Relaxed surfaces of AsTe (Fm-3m)

Miller indices refer to the conventional cell with roughly a = 5.9 Å. A slab's termination, or an adsorbate's site, needn't be the most stable one. Unless it was free, the lattice is the bulk crystal's, which may come from another functional.

A (210) slab with C added as an adsorbate (6 As, 1 C and 6 Te atoms), relaxed in RPBE with the first 6 atoms held:
13
Lattice="5.9824 0 0 -2.9912 6.6885 0 0 0 20.9485" pbc="T T F"
Te 2.991 4.025 6.013
As 0 3.922 6.152
As 2.991 6.495 6.996
Te 0 6.491 7.193
Te 0 2.675 8.555
As 2.991 2.675 8.555
Te 2.991 5.548 9.562
As 0 5.52 10.158
Te 2.991 1.343 11.238
As 0 1.858 11.969
Te 0 4.416 12.644
C 0 1.264 13.763
As 0 0.583 15.309

A (310) slab (30 As and 30 Te atoms), relaxed in r2SCAN+rVV10 with the first 24 atoms held:
60
Lattice="5.8749 0 0 0 18.5781 0 0 0 28.1936" pbc="T T F"
Te 0 4.645 11.775
As 2.937 4.645 11.775
Te 0 13.934 11.775
As 2.937 13.934 11.775
As 0 7.431 12.703
Te 2.937 7.431 12.703
As 0 16.72 12.703
Te 2.937 16.72 12.703
Te 0 0.929 13.632
As 2.937 0.929 13.632
Te 0 10.218 13.632
As 2.937 10.218 13.632
As 0 3.716 14.561
Te 2.937 3.716 14.561
As 0 13.005 14.561
Te 2.937 13.005 14.561
Te 0 6.502 15.49
As 2.937 6.502 15.49
Te 0 15.791 15.49
As 2.937 15.791 15.49
As 0 0 16.419
Te 2.937 0 16.419
As 0 9.289 16.419
Te 2.937 9.289 16.419
As 0 0.023 7.316
Te 2.937 18.56 7.258
Te 0 2.562 7.996
As 2.937 2.498 8.061
Te 0 12.067 8.2
As 2.937 12.094 8.233
As 0 14.66 8.92
Te 2.937 14.664 8.914
Te 2.937 5.604 9.105
As 0 5.599 9.191
Te 0 8.235 9.886
As 2.937 8.239 9.886
Te 0 17.617 9.905
As 2.937 17.625 9.935
Te 2.937 1.806 10.811
Te 2.937 11.135 10.823
As 0 11.152 10.816
As 0 1.842 10.851
As 2.937 12.091 17.343
Te 0 2.799 17.371
As 2.937 2.782 17.377
Te 0 12.128 17.382
As 0 5.695 18.307
Te 2.937 5.699 18.308
As 0 14.887 18.258
Te 2.937 14.895 18.289
As 2.937 8.334 19.003
Te 0 8.33 19.089
Te 0 17.848 19.28
As 2.937 17.852 19.274
As 0 1.84 19.96
Te 2.937 1.866 19.994
As 0 11.436 20.132
Te 2.937 11.372 20.198
As 2.937 13.91 20.878
Te 0 13.952 20.936

A (211) slab (26 As and 26 Te atoms), relaxed in r2SCAN+rVV10 with the first 24 atoms held:
52
Lattice="8.3084 0 0 0 10.1756 0 0 0 29.8497" pbc="T T F"
As 0 3.392 11.927
As 4.154 3.392 11.927
Te 0 8.48 11.927
Te 4.154 8.48 11.927
As 2.077 0 13.126
As 6.231 0 13.126
Te 2.077 5.088 13.126
Te 6.231 5.088 13.126
Te 0 1.696 14.325
Te 4.154 1.696 14.325
As 0 6.784 14.325
As 4.154 6.784 14.325
As 2.077 3.392 15.524
As 6.231 3.392 15.524
Te 2.077 8.48 15.524
Te 6.231 8.48 15.524
As 0 0 16.724
As 4.154 0 16.724
Te 0 5.088 16.724
Te 4.154 5.088 16.724
Te 2.077 1.696 17.923
Te 6.231 1.696 17.923
As 2.077 6.784 17.923
As 6.231 6.784 17.923
Te 4.193 1.693 7.33
As 0.04 6.832 7.393
As 2.231 3.184 8.343
Te 6.342 8.342 8.349
Te 1.968 8.383 8.343
As 6.106 3.234 8.378
Te 4.161 4.914 9.397
As 0.026 10.09 9.388
As 4.191 0.02 9.613
Te 0.027 5.159 9.553
Te 2.077 1.646 10.645
As 6.222 6.756 10.637
Te 6.244 1.675 10.697
As 2.076 6.775 10.719
As 4.156 3.401 19.131
As 0.009 3.419 19.213
Te 4.155 8.53 19.205
Te 8.296 8.5 19.153
As 2.04 10.156 20.237
Te 6.204 5.016 20.297
As 6.205 0.086 20.461
Te 2.071 5.261 20.452
Te 4.263 1.793 21.507
Te 8.197 1.833 21.5
As 0.126 6.941 21.472
As 4 6.992 21.506
As 6.191 3.343 22.457
Te 2.038 8.483 22.519

A (310) slab (15 As and 15 Te atoms), relaxed in r2SCAN+rVV10 with the first 10 atoms held:
30
Lattice="5.8749 0 0 0 9.289 0 0 0 27.2647" pbc="T T F"
Te 0 4.645 11.775
As 2.937 4.645 11.775
As 0 7.431 12.703
Te 2.937 7.431 12.703
Te 0 0.929 13.632
As 2.937 0.929 13.632
As 0 3.716 14.561
Te 2.937 3.716 14.561
Te 0 6.502 15.49
As 2.937 6.502 15.49
Te 2.937 9.23 7.265
As 0 9.262 7.314
Te 0 2.519 8.006
As 2.937 2.509 8.03
As 0 5.539 9.133
Te 2.937 5.489 9.086
Te 0 8.273 9.92
As 2.937 8.29 9.907
Te 2.937 1.804 10.815
As 0 1.818 10.854
As 0 0.04 16.41
Te 2.937 0.054 16.45
Te 0 2.874 17.344
As 2.937 2.856 17.357
As 0 5.608 18.132
Te 2.937 5.658 18.179
As 2.937 8.638 19.235
Te 0 8.628 19.258
As 0 1.885 19.951
Te 2.937 1.917 20

A (531) slab (30 As and 30 Te atoms), relaxed in r2SCAN+rVV10 with the first 26 atoms held:
60
Lattice="7.1953 0 0 2.3984 14.1892 0 0 0 29.1556" pbc="T T F"
As 5.996 2.635 11.599
As 7.195 9.73 11.599
Te 3.598 4.257 12.095
Te 4.797 11.351 12.095
As 1.199 5.878 12.592
As 2.398 12.973 12.592
Te 4.797 0.405 13.088
Te 5.996 7.5 13.088
As 2.398 2.027 13.585
As 3.598 9.122 13.585
Te 7.195 3.649 14.081
Te 8.394 10.743 14.081
As 4.797 5.27 14.578
As 5.996 12.365 14.578
Te 2.398 6.892 15.074
Te 3.598 13.987 15.074
As 5.996 1.419 15.571
As 7.195 8.514 15.571
Te 3.598 3.041 16.067
Te 4.797 10.135 16.067
As 1.199 4.662 16.564
As 2.398 11.757 16.564
Te 5.996 6.284 17.06
Te 7.195 13.378 17.06
As 2.398 0.811 17.557
As 3.598 7.905 17.557
Te 2.386 9.353 7.317
As 7.497 10.869 7.721
As 5.972 3.91 7.868
Te 3.816 5.423 8.18
Te 4.705 12.645 8.235
As 1.287 7.228 8.65
As 2.559 14.087 8.687
Te 6.149 8.756 9.007
Te 4.78 1.778 9.118
As 2.479 3.228 9.538
As 3.731 10.383 9.588
Te 7.178 4.848 10.095
Te 8.44 11.993 10.062
As 4.815 6.516 10.53
As 5.975 13.568 10.572
Te 1.225 0.99 11.014
Te 2.394 8.08 11.079
Te 7.17 2.456 18.142
Te 8.399 9.555 18.077
As 4.818 4.068 18.583
As 5.978 11.119 18.626
Te 2.352 5.642 19.094
Te 3.615 12.787 19.06
As 5.916 0.218 19.617
As 7.062 7.252 19.567
Te 3.614 1.668 20.037
Te 4.644 8.88 20.148
As 1.038 3.548 20.469
As 2.311 10.407 20.506
Te 6.088 4.99 20.921
Te 6.976 12.212 20.976
As 4.821 13.725 21.288
As 3.296 6.766 21.435
Te 8.407 8.282 21.839

A (211) slab (13 As and 13 Te atoms), relaxed in r2SCAN+rVV10 with the first 10 atoms held:
26
Lattice="4.1542 0 0 0 10.1756 0 0 0 28.6505" pbc="T T F"
As 0 3.392 11.927
Te 0 8.48 11.927
As 2.077 0 13.126
Te 2.077 5.088 13.126
Te 0 1.696 14.325
As 0 6.784 14.325
As 2.077 3.392 15.524
Te 2.077 8.48 15.524
As 0 0 16.724
Te 0 5.088 16.724
Te 0 1.715 7.356
As 0 6.711 7.416
As 2.077 3.362 8.24
Te 2.077 8.354 8.23
As 0 0.083 9.437
Te 0 5.124 9.521
Te 2.077 1.711 10.76
As 2.077 6.811 10.829
As 2.077 6.756 17.821
Te 2.077 1.681 17.89
Te 0 8.443 19.13
As 0 3.309 19.213
As 2.077 0.029 20.41
Te 2.077 5.214 20.42
As 0 6.857 21.234
Te 0 1.677 21.295

A (511) slab (28 As and 28 Te atoms), relaxed in r2SCAN+rVV10 with the first 26 atoms held:
56
Lattice="8.3084 0 0 -2.0771 10.7929 0 0 0 30.0888" pbc="T T F"
As 2.077 5.197 11.653
As 6.231 5.197 11.653
Te 0 7.195 12.218
Te 4.154 7.195 12.218
As 2.077 9.194 12.783
As 6.231 9.194 12.783
Te 2.077 0.4 13.348
Te 6.231 0.4 13.348
As 0 2.398 13.914
As 4.154 2.398 13.914
Te 2.077 4.397 14.479
Te 6.231 4.397 14.479
As 0 6.396 15.044
As 4.154 6.396 15.044
Te 2.077 8.394 15.61
Te 6.231 8.394 15.61
As 0 10.393 16.175
As 4.154 10.393 16.175
Te 0 1.599 16.74
Te 4.154 1.599 16.74
As 2.077 3.598 17.306
As 6.231 3.598 17.306
Te 0 5.596 17.871
Te 4.154 5.596 17.871
As 2.077 7.595 18.436
As 6.231 7.595 18.436
As -2.028 10.75 7.38
Te 1.861 1.804 7.741
Te 6.347 1.789 7.809
As -0.034 3.69 8.227
As 4.274 4.072 8.436
Te 6.083 5.922 8.828
Te 2.112 5.915 8.926
As 4.129 7.867 9.429
As 0.121 8.01 9.482
Te 1.991 9.906 9.929
Te 6.251 9.889 9.971
As 6.242 1.157 10.534
As 2.092 1.125 10.555
Te -0.012 3.163 11.1
Te 4.179 3.192 11.055
Te -0.025 9.599 19.033
Te 4.166 9.628 18.989
As 4.14 0.874 19.533
As -0.011 0.842 19.555
Te 6.211 2.902 20.118
Te 2.163 2.886 20.16
As 4.033 4.781 20.606
As 0.025 4.925 20.659
Te 2.042 6.876 21.162
Te 6.379 6.869 21.261
As -0.119 8.72 21.652
As 4.189 9.101 21.862
Te 4.37 0.194 22.347
Te 8.193 0.209 22.279
As 6.182 2.042 22.709

A (511) slab (28 As and 28 Te atoms), relaxed in r2SCAN+rVV10 with the first 26 atoms held:
56
Lattice="8.3084 0 0 -2.0771 10.7929 0 0 0 30.0888" pbc="T T F"
Te 2.077 5.996 11.653
Te 6.231 5.996 11.653
As 0 7.995 12.218
As 4.154 7.995 12.218
Te 2.077 9.993 12.783
Te 6.231 9.993 12.783
As 2.077 1.199 13.348
As 6.231 1.199 13.348
Te 0 3.198 13.914
Te 4.154 3.198 13.914
As 2.077 5.197 14.479
As 6.231 5.197 14.479
Te 0 7.195 15.044
Te 4.154 7.195 15.044
As 2.077 9.194 15.61
As 6.231 9.194 15.61
Te 2.077 0.4 16.175
Te 6.231 0.4 16.175
As 0 2.398 16.74
As 4.154 2.398 16.74
Te 2.077 4.397 17.306
Te 6.231 4.397 17.306
As 0 6.396 17.871
As 4.154 6.396 17.871
Te 2.077 8.394 18.436
Te 6.231 8.394 18.436
Te 4.138 0.952 7.285
As 2.233 2.642 7.845
As 6.089 2.621 7.849
Te 4.145 4.613 8.237
Te -0.024 5.09 8.282
As 2.022 6.607 8.938
As 6.281 6.665 8.933
Te -0.056 8.786 9.46
Te 4.169 8.934 9.492
As 6.202 10.676 9.93
As 2.058 10.702 10.044
Te 6.234 2.009 10.519
Te 2.073 2.008 10.553
As 4.149 3.97 11.146
As -0.014 4.003 11.155
As 0.006 10.42 18.943
As 4.168 10.387 18.934
Te 4.158 1.59 19.536
Te -0.003 1.589 19.57
As 2.097 3.689 20.045
As 6.261 3.714 20.159
Te -0.015 5.456 20.596
Te 4.21 5.604 20.629
As 6.182 7.725 21.156
As 2.132 7.783 21.151
Te 4.178 9.301 21.806
Te 0.009 9.777 21.852
As 0.142 0.977 22.24
As 3.998 0.955 22.244
Te 2.093 2.646 22.804

A (311) slab (18 As and 18 Te atoms), relaxed in r2SCAN+rVV10 with the first 18 atoms held:
36
Lattice="7.1953 0 0 2.3984 7.9547 0 0 0 30.2021" pbc="T T F"
Te 3.598 3.254 11.558
Te 4.797 7.232 11.558
As 4.797 0.723 12.444
As 5.996 4.7 12.444
Te 7.195 2.169 13.33
Te 8.394 6.147 13.33
As 2.398 3.616 14.215
As 3.598 7.593 14.215
Te 3.598 1.085 15.101
Te 4.797 5.062 15.101
As 5.996 2.531 15.987
As 7.195 6.508 15.987
Te 0 0 16.872
Te 1.199 3.977 16.872
As 2.398 1.446 17.758
As 3.598 5.424 17.758
Te 4.797 2.893 18.644
Te 5.996 6.87 18.644
As 0.098 0.03 7.361
Te 2.18 1.398 8.056
Te 3.454 5.606 8.085
As 5.824 6.871 8.864
As 4.991 2.881 8.994
Te 7.045 4.335 9.748
Te 5.902 0.413 9.784
As 1.228 1.83 10.705
As 2.464 5.801 10.696
As 5.968 0.339 19.497
As 7.129 4.323 19.506
Te 1.294 1.756 20.418
Te 2.548 5.789 20.454
As 4.603 7.243 21.209
As 3.77 3.253 21.338
Te 5.015 0.772 22.146
Te 6.139 4.519 22.117
As 7.097 2.14 22.841
